Relaxed structures from a DFT study of interstitial H in amorphous InGaZnO4 (cooled at 3 K/ps)

They can include metastable forms and reference structures, such as a clean host or a free molecule. Learned potentials proposed many of the starting structures, and made any amorphous part.

A periodic cell (Ga24HIn24O96Zn24, charge +1), relaxed in r2SCAN:
169
Lattice="12.8984 0 0 0 12.8984 0 0 0 12.8984" pbc="T T T"
O 9.621 11.902 0.142
O 1.482 2.929 0.249
O 11.371 1.359 0.33
Zn 3.506 6.228 0.284
Zn 6.038 8.064 0.328
Ga 7.782 12.08 0.312
O 4.678 2.23 0.398
O 7.754 4.171 0.402
Zn 8.104 6.148 0.413
O 12.635 7.101 0.373
O 11.576 4.047 0.586
O 5.714 12.16 0.573
Ga 10.91 7.675 0.851
O 7.776 0.943 1.004
O 4.87 9.464 1.056
O 9.755 6.369 1.224
Ga 0.933 12.226 1.265
Zn 5.96 4.64 1.387
O 7.582 10.554 1.446
In 12.762 2.41 1.518
O 2.686 7.748 1.543
Zn 10.59 12.887 1.54
O 6.574 6.673 1.604
O 12.12 11.604 1.589
In 3.114 3.068 1.655
O 4.037 5.002 1.675
In 5.788 1.081 1.827
O 1.072 5.179 1.808
In 8.483 2.682 1.912
O 2.444 11.361 1.871
Ga 5.829 10.64 2.084
Zn 10.854 5.001 2.177
O 10.744 8.908 2.232
In 0.693 7.25 2.302
O 0.92 0.82 2.388
Zn 2.672 9.529 2.437
Zn 9.01 9.827 2.386
O 6.534 3.111 2.638
O 3.99 1.53 2.895
O 10.109 1.275 3.037
Zn 3.495 6.381 3.02
O 11.762 6.522 3.132
O 5.271 12.08 3.112
Zn 3.329 12.575 3.078
O 12.212 3.509 3.223
O 9.532 3.917 3.198
O 0.682 9.212 3.184
In 11.817 10.431 3.268
O 2.088 3.279 3.526
In 6.781 7.54 3.498
Ga 0.829 4.601 3.622
O 6.092 9.517 3.671
O 9.813 11.206 3.705
O 8.752 8.377 3.812
O 7.154 0.926 3.876
O 1.774 6.295 3.998
Ga 10.524 7.598 3.975
Zn 8.902 0.057 4.162
Zn 0.727 0.366 4.242
Ga 10.976 2.529 4.19
O 4.799 6.955 4.248
O 3.202 9.555 4.277
Ga 6.367 2.598 4.51
O 7.135 5.816 4.571
In 3.381 2.283 4.849
O 4.903 3.788 4.777
Ga 6.059 12.512 4.789
O 2.568 0.155 4.921
O 12.802 11.492 4.871
In 8.803 4.784 5.036
Ga 4.848 9.643 5.041
O 11.116 9.052 5.122
In 1.346 9.774 5.132
O 12.328 1.467 5.23
Ga 5.401 5.503 5.204
O 10.184 6.373 5.397
In 9.046 9.961 5.357
O 7.607 11.597 5.418
O 5.285 1.244 5.614
O 0.298 4.827 5.615
O 10.438 3.483 5.71
O 4.869 11.397 5.726
O 7.528 3.231 5.817
Ga 1.425 6.352 5.817
O 9.548 0.609 6.03
O 0.643 8.006 6.147
In 11.442 12.565 6.178
Zn 0.52 2.823 6.332
Zn 11.404 5.109 6.369
Ga 3.302 12.109 6.374
O 2.416 2.86 6.58
O 5.191 8.82 6.631
Zn 9.154 2.347 6.679
O 2.938 6.082 6.726
O 8.071 8.672 6.66
Ga 11.939 8.721 6.79
O 2.198 10.692 6.802
O 5.44 5.597 7.034
Zn 9.114 7.147 6.978
O 10.096 11.003 7.02
In 8.225 12.259 7.317
O 8.586 5.381 7.381
Ga 5.259 1.313 7.524
O 3.784 0.24 7.804
In 6.817 4.212 7.782
In 3.369 4.274 7.807
In 4.301 7.321 7.793
Ga 6.667 9.097 7.752
O 10.765 7.851 7.855
O 6.901 0.783 8.114
O 12.536 2.681 8.062
O 5.075 3.043 8.106
O 12.69 9.825 8.098
O 12.106 12.63 8.112
O 8.63 2.94 8.39
O 11.443 5.193 8.387
Ga 1.666 9.902 8.41
O 7.109 10.73 8.452
O 2.586 8.318 8.732
O 1.547 4.875 8.813
O 6.013 7.91 8.994
In 11.061 10.998 8.995
Ga 12.553 1.173 9.114
Ga 12.835 4.133 9.13
In 9.311 4.75 9.317
Ga 11.4 6.883 9.276
O 9.069 12.538 9.36
Zn 2.885 0.058 9.493
O 4.021 5.829 9.484
O 2.211 11.092 9.692
In 8.144 1.495 9.794
In 1.98 6.652 9.832
O 1.282 1.039 9.92
O 7.206 4.948 9.886
Ga 8.053 11.065 9.981
O 0.012 7.344 10.154
O 9.454 9.917 10.245
O 9.92 6.509 10.278
O 11.31 1.374 10.456
H 3.586 10.607 10.499
In 5.925 6.581 10.59
O 3.351 2.78 10.778
O 4.361 0.217 10.87
O 12.481 4.109 10.923
O 11.931 11.24 10.92
O 6.571 2.18 11.02
O 9.056 3.276 10.978
Zn 3.761 4.576 11.053
Zn 9.128 8.093 11.058
O 4.271 10.347 11.185
Zn 1.046 11.213 11.212
O 7.125 11.654 11.424
Ga 4.789 1.905 11.486
Ga 7.153 3.882 11.523
Zn 1.742 1.868 11.558
Ga 5.266 11.799 11.724
Zn 11.965 0.126 11.801
In 10.917 2.948 11.805
O 2.208 5.745 11.772
Zn 12.77 8.403 11.777
O 5.52 4.868 11.946
O 7.475 7.471 11.911
O 4.506 7.475 12.044
Zn 10.452 10.542 12.053
O 10.75 8.655 12.19
O 1.36 9.532 12.155
O 1.005 12.786 12.411
In 3.293 9.095 12.593
In 0.434 5.028 12.698

A periodic cell (Ga24HIn24O96Zn24, charge +1), relaxed in HSE06:
169
Lattice="12.8984 0 0 0 12.8984 0 0 0 12.8984" pbc="T T T"
O 9.619 11.895 0.157
O 11.376 1.373 0.328
O 1.493 2.923 0.263
Zn 3.481 6.236 0.279
Zn 6.042 8.059 0.317
Ga 7.785 12.079 0.327
O 4.691 2.223 0.405
O 7.745 4.17 0.389
Zn 8.101 6.15 0.411
O 12.632 7.107 0.386
O 11.589 4.044 0.57
O 5.72 12.169 0.577
Ga 10.913 7.695 0.861
O 7.777 0.944 1.022
O 4.883 9.473 1.035
O 9.763 6.379 1.188
Ga 0.922 12.235 1.286
Zn 5.951 4.638 1.367
Zn 10.597 0.003 1.536
In 12.766 2.417 1.507
O 2.673 7.758 1.548
O 7.58 10.568 1.47
In 3.125 3.062 1.648
O 6.583 6.684 1.607
O 12.117 11.612 1.628
O 4.028 4.998 1.656
In 5.791 1.076 1.829
O 1.051 5.19 1.805
In 8.465 2.689 1.906
O 2.423 11.364 1.897
Zn 10.85 5.011 2.149
Ga 5.826 10.635 2.087
O 10.732 8.92 2.242
In 0.68 7.247 2.31
O 0.895 0.829 2.397
Zn 9.002 9.842 2.423
Zn 2.627 9.531 2.462
O 6.533 3.102 2.637
O 3.993 1.529 2.886
Zn 3.486 6.376 3.012
O 10.109 1.275 3.055
O 11.739 6.541 3.116
O 5.277 12.077 3.114
Zn 3.337 12.573 3.087
O 12.219 3.495 3.216
O 9.521 3.929 3.156
O 0.662 9.203 3.206
In 11.805 10.428 3.285
O 2.107 3.291 3.509
In 6.775 7.539 3.498
Ga 0.832 4.592 3.612
O 6.065 9.501 3.667
O 9.812 11.198 3.747
O 8.74 8.383 3.83
O 7.151 0.92 3.888
O 1.763 6.286 3.991
Ga 10.511 7.604 3.982
Zn 8.906 0.063 4.184
Zn 0.718 0.356 4.249
Ga 10.999 2.509 4.189
O 4.805 6.928 4.23
O 3.184 9.544 4.296
Ga 6.366 2.588 4.508
O 7.146 5.833 4.58
In 3.387 2.289 4.83
O 4.912 3.782 4.768
Ga 6.06 12.508 4.793
O 2.564 0.164 4.922
O 12.784 11.485 4.888
In 8.806 4.775 4.989
Ga 4.835 9.643 5.043
O 11.102 9.042 5.14
In 1.337 9.778 5.145
O 12.327 1.459 5.244
Ga 5.415 5.493 5.192
O 10.17 6.355 5.381
In 9.048 9.964 5.387
O 7.601 11.595 5.442
O 5.279 1.243 5.606
O 0.293 4.831 5.609
O 10.425 3.478 5.679
O 4.854 11.399 5.714
O 7.529 3.249 5.795
Ga 1.422 6.353 5.806
O 9.548 0.604 6.057
O 0.644 8.008 6.137
In 11.436 12.567 6.194
Zn 0.536 2.827 6.338
Zn 11.39 5.096 6.364
Ga 3.297 12.117 6.371
O 2.435 2.878 6.552
O 5.191 8.823 6.633
Zn 9.139 2.359 6.667
O 2.922 6.094 6.735
O 8.082 8.68 6.686
Ga 11.946 8.709 6.793
O 2.189 10.703 6.802
O 5.427 5.596 7.02
Zn 9.115 7.138 6.964
O 10.095 11.013 7.043
In 8.218 12.26 7.332
O 8.584 5.379 7.392
Ga 5.251 1.327 7.51
O 3.783 0.249 7.796
In 6.816 4.232 7.769
In 3.375 4.287 7.78
In 4.298 7.325 7.786
O 10.789 7.813 7.839
Ga 6.663 9.099 7.758
O 6.888 0.786 8.097
O 12.577 2.67 8.074
O 5.079 3.061 8.08
O 12.694 9.816 8.099
O 12.1 12.63 8.119
O 8.607 2.95 8.382
O 11.447 5.167 8.391
Ga 1.675 9.899 8.409
O 7.116 10.726 8.466
O 2.58 8.307 8.723
O 1.563 4.862 8.816
O 5.999 7.905 8.987
In 11.081 10.99 8.995
Ga 12.58 1.163 9.119
Ga 12.848 4.127 9.136
In 9.296 4.755 9.315
Ga 11.407 6.857 9.27
O 9.033 12.569 9.372
Zn 2.907 0.041 9.498
O 4.018 5.837 9.473
O 2.218 11.079 9.695
In 8.114 1.514 9.768
In 1.98 6.642 9.816
O 1.299 1.015 9.935
O 7.199 4.953 9.88
Ga 8.059 11.078 9.989
O 0.016 7.322 10.147
O 9.467 9.937 10.238
O 9.92 6.507 10.26
O 11.351 1.388 10.462
H 3.585 10.606 10.51
In 5.922 6.587 10.586
O 3.372 2.773 10.797
O 4.386 0.213 10.879
O 12.496 4.111 10.926
O 11.937 11.249 10.912
O 6.58 2.189 11.019
O 9.073 3.289 10.963
Zn 3.764 4.579 11.03
Zn 9.144 8.093 11.057
O 4.264 10.354 11.197
Zn 1.053 11.199 11.224
O 7.13 11.622 11.445
Ga 4.805 1.898 11.498
Ga 7.153 3.893 11.512
Zn 1.763 1.872 11.56
Ga 5.277 11.789 11.735
Zn 11.988 0.136 11.802
In 10.928 2.953 11.791
O 2.199 5.743 11.76
Zn 12.78 8.38 11.775
O 5.521 4.876 11.928
O 7.475 7.469 11.893
O 4.503 7.475 12.045
Zn 10.458 10.554 12.041
O 1.38 9.508 12.143
O 10.754 8.665 12.196
O 1.004 12.766 12.43
In 3.303 9.091 12.597
In 0.434 5.034 12.698

A periodic cell (Ga24HIn24O96Zn24, charge -1), relaxed in r2SCAN:
169
Lattice="12.8984 0 0 0 12.8984 0 0 0 12.8984" pbc="T T T"
O 9.7 11.926 0.161
Ga 7.842 12.224 0.185
O 1.492 2.969 0.276
Zn 5.776 8.092 0.257
O 11.435 1.323 0.386
O 4.664 2.174 0.416
O 7.695 4.196 0.45
O 12.671 7.127 0.38
Zn 8.02 6.205 0.458
O 5.826 12.195 0.532
O 11.585 4.032 0.592
Ga 10.909 7.676 0.783
O 7.834 0.991 1.063
O 9.762 6.337 1.091
O 4.848 9.483 1.204
Zn 5.843 4.679 1.27
O 7.641 10.614 1.34
Ga 0.908 12.143 1.371
In 12.788 2.414 1.565
O 6.462 6.734 1.564
Zn 10.58 12.897 1.61
In 3.126 3.007 1.708
O 4.006 4.861 1.697
O 2.606 7.693 1.699
In 5.816 1.07 1.846
O 12.086 11.651 1.8
In 8.45 2.756 1.925
O 0.972 5.168 1.914
O 10.703 8.912 2.135
Ga 5.947 10.623 2.083
O 2.371 11.309 2.073
Zn 10.823 4.994 2.151
Zn 3.111 9.515 2.171
Zn 8.998 9.799 2.299
O 0.971 0.822 2.383
In 0.65 7.242 2.418
O 6.521 3.049 2.704
O 4.009 1.471 2.948
Zn 3.474 6.284 2.857
O 10.115 1.266 3.111
O 11.68 6.497 3.129
O 5.316 12.037 3.117
Zn 3.362 12.526 3.129
O 9.5 3.97 3.192
O 0.522 9.145 3.249
O 12.184 3.473 3.283
In 11.728 10.362 3.345
In 6.714 7.488 3.48
O 2.042 3.199 3.585
Ga 0.82 4.553 3.703
O 8.719 8.303 3.746
O 6.186 9.506 3.735
O 9.726 11.15 3.712
O 7.158 0.848 3.951
Ga 10.441 7.513 3.99
O 1.767 6.228 4.089
Zn 8.915 0.029 4.198
Zn 0.719 0.304 4.221
O 4.733 6.845 4.213
O 3.243 9.493 4.161
Ga 11.012 2.446 4.271
Ga 6.354 2.502 4.55
O 7.111 5.789 4.612
O 4.895 3.684 4.823
Ga 6.06 12.444 4.832
In 3.359 2.227 4.901
O 12.8 11.455 4.899
O 2.546 0.127 4.973
Ga 4.835 9.604 5.004
In 1.401 9.731 5.015
In 8.75 4.679 5.055
O 11.029 8.976 5.096
Ga 5.371 5.41 5.159
O 12.374 1.427 5.276
In 8.974 9.894 5.315
O 10.123 6.273 5.402
O 7.579 11.522 5.504
O 5.257 1.152 5.676
O 0.252 4.801 5.703
O 4.824 11.339 5.732
O 10.383 3.387 5.759
O 7.509 3.132 5.872
Ga 1.355 6.365 5.873
O 9.583 0.539 6.048
O 0.614 8.056 6.192
In 11.479 12.518 6.219
Zn 0.533 2.778 6.4
Zn 11.34 5.028 6.395
Ga 3.272 12.064 6.404
O 2.422 2.854 6.639
O 8.037 8.576 6.621
O 5.158 8.746 6.589
Zn 9.136 2.236 6.809
Ga 11.861 8.801 6.785
O 2.185 10.609 6.771
O 5.336 5.453 7.016
O 2.719 6.129 7.018
Zn 9.06 7.043 6.97
O 10.218 10.847 6.968
O 8.546 5.268 7.405
In 8.262 12.145 7.382
Ga 5.229 1.186 7.587
Ga 6.642 9.063 7.691
In 6.78 4.082 7.822
In 4.333 7.22 7.751
O 10.739 7.761 7.767
O 3.721 0.144 7.877
In 3.373 4.193 7.959
O 12.481 2.599 8.098
O 12.294 12.562 8.109
O 6.839 0.606 8.178
O 5.055 2.922 8.156
O 12.626 9.782 8.177
O 11.374 5.078 8.445
Ga 1.562 9.9 8.359
O 7.102 10.657 8.42
O 8.523 2.776 8.52
O 1.528 4.704 8.918
O 2.723 8.436 8.909
O 5.954 7.916 8.971
In 10.946 11.162 9.018
O 9.348 12.584 9.093
Ga 12.576 1.103 9.174
Ga 12.779 4.048 9.17
Ga 11.304 6.83 9.219
In 9.264 4.632 9.353
O 3.999 5.812 9.505
Zn 2.846 0.003 9.619
In 1.95 6.569 9.723
O 2.237 10.964 9.744
In 8.027 1.174 9.916
O 7.169 4.926 9.881
O 1.314 1.091 9.993
O 12.868 7.189 10.031
O 9.819 6.49 10.213
Ga 7.333 10.8 10.248
O 11.356 1.228 10.539
O 8.927 9.896 10.54
In 5.912 6.559 10.572
In 3.656 9.467 10.652
O 3.415 3.032 10.81
O 4.292 0.27 10.921
O 5.59 10.406 10.865
O 11.86 11.054 10.903
O 6.527 2.255 11.008
O 12.683 3.839 10.997
O 9.107 3.336 11.08
Zn 8.998 8.026 11.055
O 7.488 12.385 11.22
Zn 1.653 2.373 11.336
Zn 0.994 10.86 11.329
Ga 4.758 1.962 11.487
Ga 7.183 3.889 11.543
Zn 3.739 4.792 11.458
Zn 12.732 8.289 11.638
O 4.397 7.784 11.697
O 1.666 9.009 11.7
In 10.948 2.841 11.846
O 2.12 5.889 11.775
O 7.349 7.441 11.931
Zn 11.952 12.854 11.894
O 5.576 4.96 12.015
Zn 10.233 10.476 11.977
Ga 4.853 11.754 11.957
O 10.77 8.598 12.075
H 3.473 10.924 12.193
O 0.879 12.374 12.468
Zn 2.707 7.529 12.725
In 0.459 5.031 12.792

A periodic cell (Ga24HIn24O96Zn24, charge -1), relaxed in HSE06:
169
Lattice="12.8984 0 0 0 12.8984 0 0 0 12.8984" pbc="T T T"
Zn 5.768 8.111 0.241
O 9.706 11.948 0.151
Ga 7.848 12.238 0.191
O 1.499 2.967 0.299
O 11.424 1.351 0.389
O 4.678 2.18 0.425
O 7.646 4.21 0.445
O 12.671 7.13 0.389
Zn 8.015 6.218 0.462
O 5.825 12.203 0.537
O 11.612 4.04 0.577
Ga 10.914 7.689 0.798
O 7.83 0.997 1.085
O 9.765 6.347 1.059
Zn 5.795 4.742 1.183
O 4.849 9.508 1.193
O 7.649 10.636 1.352
Ga 0.892 12.143 1.383
Zn 10.591 0.013 1.614
In 12.787 2.416 1.561
O 6.459 6.761 1.56
In 3.135 3.002 1.706
O 3.992 4.855 1.707
O 2.591 7.701 1.696
O 12.078 11.649 1.83
In 5.808 1.068 1.852
In 8.396 2.788 1.904
O 0.96 5.183 1.918
Zn 10.818 5.001 2.122
O 10.689 8.922 2.144
Ga 5.953 10.632 2.079
O 2.355 11.312 2.083
Zn 3.116 9.52 2.17
Zn 8.986 9.813 2.344
O 0.94 0.82 2.389
In 0.641 7.245 2.423
O 6.51 2.995 2.736
O 3.997 1.464 2.936
Zn 3.458 6.288 2.86
O 9.475 3.979 3.135
O 11.659 6.515 3.105
O 5.33 12.041 3.121
Zn 3.37 12.516 3.137
O 10.156 1.238 3.153
O 12.191 3.46 3.283
O 0.505 9.134 3.273
In 11.722 10.354 3.357
In 6.711 7.48 3.483
O 2.057 3.208 3.577
Ga 0.821 4.547 3.695
O 6.167 9.49 3.719
O 8.711 8.303 3.765
O 9.73 11.133 3.756
O 7.182 0.82 4.004
Ga 10.431 7.513 3.997
O 1.751 6.224 4.083
Zn 8.944 0.032 4.227
Zn 0.72 0.289 4.228
O 4.748 6.818 4.201
O 3.24 9.486 4.166
Ga 11.056 2.409 4.287
Ga 6.364 2.471 4.573
O 7.126 5.787 4.609
O 4.913 3.668 4.843
Ga 6.076 12.424 4.843
In 3.369 2.231 4.88
O 12.79 11.445 4.911
O 2.551 0.133 4.973
In 8.756 4.655 5.007
Ga 4.834 9.602 5.001
In 1.405 9.727 5.014
O 11.028 8.961 5.112
Ga 5.39 5.394 5.154
O 12.394 1.415 5.301
In 8.991 9.882 5.348
O 10.111 6.244 5.38
O 7.572 11.479 5.54
O 5.252 1.142 5.671
O 10.377 3.374 5.731
O 0.252 4.805 5.704
O 4.816 11.335 5.72
O 7.52 3.14 5.874
Ga 1.361 6.359 5.866
O 9.591 0.527 6.088
O 0.637 8.053 6.187
In 11.482 12.511 6.226
Zn 0.56 2.779 6.413
Zn 11.329 5.01 6.397
Ga 3.275 12.068 6.399
O 2.451 2.865 6.618
O 5.17 8.743 6.582
O 8.061 8.572 6.653
Zn 9.135 2.244 6.82
Ga 11.888 8.783 6.784
O 2.187 10.613 6.762
O 5.353 5.457 7.009
O 2.756 6.131 6.972
Zn 9.071 7.019 6.957
O 10.22 10.854 6.989
O 8.563 5.246 7.415
In 8.259 12.127 7.393
Ga 5.218 1.199 7.573
In 4.341 7.221 7.74
O 10.781 7.711 7.732
Ga 6.649 9.059 7.691
In 6.791 4.091 7.818
O 3.721 0.149 7.869
In 3.388 4.218 7.914
O 12.528 2.603 8.114
O 5.062 2.937 8.137
O 12.28 12.586 8.112
O 6.821 0.59 8.158
O 12.637 9.789 8.159
Ga 1.571 9.9 8.349
O 7.099 10.645 8.436
O 8.513 2.764 8.549
O 11.378 5.053 8.462
O 1.54 4.738 8.879
O 2.722 8.434 8.908
O 5.953 7.902 8.955
In 10.953 11.194 9.008
O 9.322 12.569 9.107
Ga 12.593 1.112 9.188
Ga 12.808 4.058 9.175
Ga 11.312 6.811 9.207
In 9.258 4.64 9.357
O 3.993 5.821 9.488
Zn 2.863 0.002 9.621
In 1.95 6.58 9.719
O 2.237 10.959 9.738
In 7.969 1.141 9.886
O 7.161 4.934 9.871
O 1.321 1.071 10.013
O 12.868 7.182 10.021
O 9.813 6.51 10.177
Ga 7.311 10.79 10.262
O 11.368 1.25 10.543
In 5.909 6.57 10.56
O 8.882 9.884 10.583
In 3.632 9.475 10.662
O 3.421 3.017 10.828
O 4.298 0.274 10.941
O 5.564 10.408 10.864
O 11.835 11.061 10.882
O 6.543 2.26 11.013
O 12.727 3.832 10.998
O 9.144 3.441 11.114
Zn 8.999 8.016 11.065
O 7.47 12.381 11.227
Zn 1.657 2.373 11.346
Zn 0.978 10.877 11.317
Zn 3.729 4.797 11.397
Ga 4.77 1.963 11.502
Ga 7.196 3.903 11.523
Zn 12.721 8.269 11.636
O 4.384 7.793 11.687
O 1.648 9.019 11.691
In 10.969 2.862 11.836
O 2.111 5.896 11.762
O 7.334 7.431 11.92
Zn 11.911 12.855 11.905
O 5.562 4.969 11.979
Zn 10.213 10.477 11.965
Ga 4.853 11.753 11.966
O 10.769 8.602 12.09
H 3.457 10.925 12.191
O 0.836 12.361 12.485
Zn 2.686 7.54 12.718
In 0.477 5.032 12.804

A periodic cell (Ga24HIn24O96Zn24, charge +1), relaxed in r2SCAN:
169
Lattice="12.8984 0 0 0 12.8984 0 0 0 12.8984" pbc="T T T"
Zn 3.328 6.524 0.243
O 9.678 11.891 0.172
O 1.444 2.885 0.258
Zn 5.793 8.156 0.324
Ga 7.848 12.125 0.329
O 11.329 1.352 0.374
O 4.778 2.355 0.438
O 7.664 4.043 0.423
O 12.698 7.107 0.366
O 11.577 4.007 0.603
O 5.79 12.178 0.572
O 9.845 6.288 0.826
Ga 10.944 7.678 0.764
O 7.831 0.918 1.115
Zn 5.704 4.218 1.055
O 4.784 9.524 1.205
Zn 8.126 5.768 1.269
Ga 0.914 12.228 1.33
O 7.609 10.568 1.419
O 3.964 5.004 1.544
In 12.716 2.426 1.559
O 6.666 6.945 1.561
O 12.095 11.594 1.607
Zn 10.585 12.887 1.596
In 3.022 3.09 1.689
O 2.676 7.611 1.704
In 5.779 1.045 1.855
O 0.98 5.112 1.858
In 8.472 2.661 1.991
O 2.351 11.344 2.002
Zn 10.871 5.037 2.112
Zn 3.02 9.498 2.091
Ga 5.876 10.654 2.094
O 10.709 8.874 2.162
In 0.699 7.234 2.345
Zn 9 9.78 2.347
O 0.813 0.828 2.44
O 6.481 3.015 2.658
O 3.911 1.492 2.851
O 9.143 4.423 2.866
Zn 3.485 6.309 2.993
O 10.092 1.392 3.102
O 11.72 6.511 3.113
O 5.31 12.107 3.131
Zn 3.348 12.498 3.124
O 0.574 9.145 3.211
O 12.092 3.517 3.277
In 11.793 10.386 3.263
In 6.709 7.605 3.526
O 2.001 3.225 3.568
Ga 0.761 4.571 3.676
O 9.808 11.203 3.683
O 8.752 8.353 3.798
O 6.169 9.592 3.759
O 7.199 0.912 3.97
Ga 10.511 7.582 3.981
O 1.758 6.205 4.069
O 3.26 9.622 4.122
Zn 8.926 0.035 4.187
Zn 0.765 0.285 4.268
Ga 11.133 2.362 4.346
O 4.73 6.934 4.268
Ga 6.338 2.566 4.523
O 7.099 5.907 4.641
O 4.865 3.763 4.731
In 3.361 2.243 4.833
Ga 6.084 12.5 4.823
In 8.763 4.801 4.935
O 12.809 11.454 4.879
O 2.585 0.126 4.972
Ga 4.825 9.671 5.032
In 1.427 9.751 5.005
O 11.081 9.037 5.113
Ga 5.378 5.464 5.153
O 12.424 1.413 5.336
In 9.022 9.933 5.336
O 10.153 6.347 5.39
O 7.632 11.581 5.444
O 5.264 1.237 5.626
O 10.35 3.469 5.606
O 0.251 4.796 5.686
O 7.503 3.267 5.789
O 4.884 11.404 5.762
Ga 1.361 6.351 5.854
O 9.621 0.606 6.035
O 0.664 8.053 6.149
In 11.483 12.486 6.224
Zn 0.585 2.83 6.441
Zn 11.333 5.072 6.363
Ga 3.309 12.078 6.422
O 2.47 2.865 6.589
O 5.143 8.838 6.636
Zn 9.098 2.338 6.657
O 8.036 8.661 6.656
Ga 11.945 8.752 6.767
O 2.23 10.609 6.789
O 5.282 5.498 6.997
O 2.69 6.171 7.045
Zn 9.092 7.14 6.963
O 10.136 10.95 7.018
In 8.278 12.236 7.314
O 8.552 5.378 7.382
Ga 5.261 1.28 7.537
In 6.802 4.215 7.763
In 4.301 7.292 7.754
O 10.784 7.816 7.797
Ga 6.642 9.114 7.755
O 3.794 0.202 7.858
In 3.401 4.234 7.855
O 6.907 0.731 8.098
O 12.492 2.607 8.089
O 5.111 3.001 8.143
O 12.691 9.79 8.145
O 12.172 12.564 8.145
O 8.588 2.919 8.383
O 11.407 5.143 8.381
Ga 1.641 9.907 8.406
O 7.161 10.716 8.472
O 1.551 4.63 8.92
O 5.969 7.859 8.935
O 2.7 8.389 9.027
In 11.06 10.994 9.039
Ga 12.596 1.107 9.158
Ga 12.762 4.059 9.168
Ga 11.385 6.863 9.238
In 9.304 4.737 9.301
O 9.147 12.557 9.289
O 4.006 5.747 9.488
Zn 2.961 12.859 9.582
In 1.944 6.487 9.735
In 8.104 1.447 9.793
O 2.294 10.981 9.766
O 1.332 0.946 9.942
O 7.211 4.983 9.887
Ga 8.083 11.138 9.997
O 0.034 7.276 10.069
O 9.873 6.545 10.211
O 9.474 9.981 10.271
O 11.369 1.365 10.502
In 5.858 6.533 10.555
O 3.359 2.736 10.859
O 12.376 4.157 10.943
O 11.97 11.255 10.947
O 4.331 0.153 11.024
O 6.559 2.199 10.998
O 9.048 3.274 10.962
Zn 9.195 8.128 11.036
In 3.425 9.264 10.969
O 5.249 10.121 11.041
Zn 3.713 4.547 11.161
H 6.781 8.831 11.172
Zn 1.046 11.176 11.291
O 7.305 12.058 11.363
Ga 4.812 1.87 11.53
Ga 7.198 3.89 11.496
Zn 1.757 1.78 11.596
O 7.252 8.066 11.572
Zn 0.022 8.336 11.726
Ga 5.429 11.763 11.704
In 10.884 2.929 11.832
O 2.171 5.715 11.754
Zn 11.954 0.113 11.871
O 5.534 4.861 11.922
O 4.43 7.542 11.861
O 1.585 9.403 11.932
O 10.864 8.66 12.096
Zn 10.517 10.533 12.103
O 1.006 12.758 12.462
In 0.416 5.012 12.713
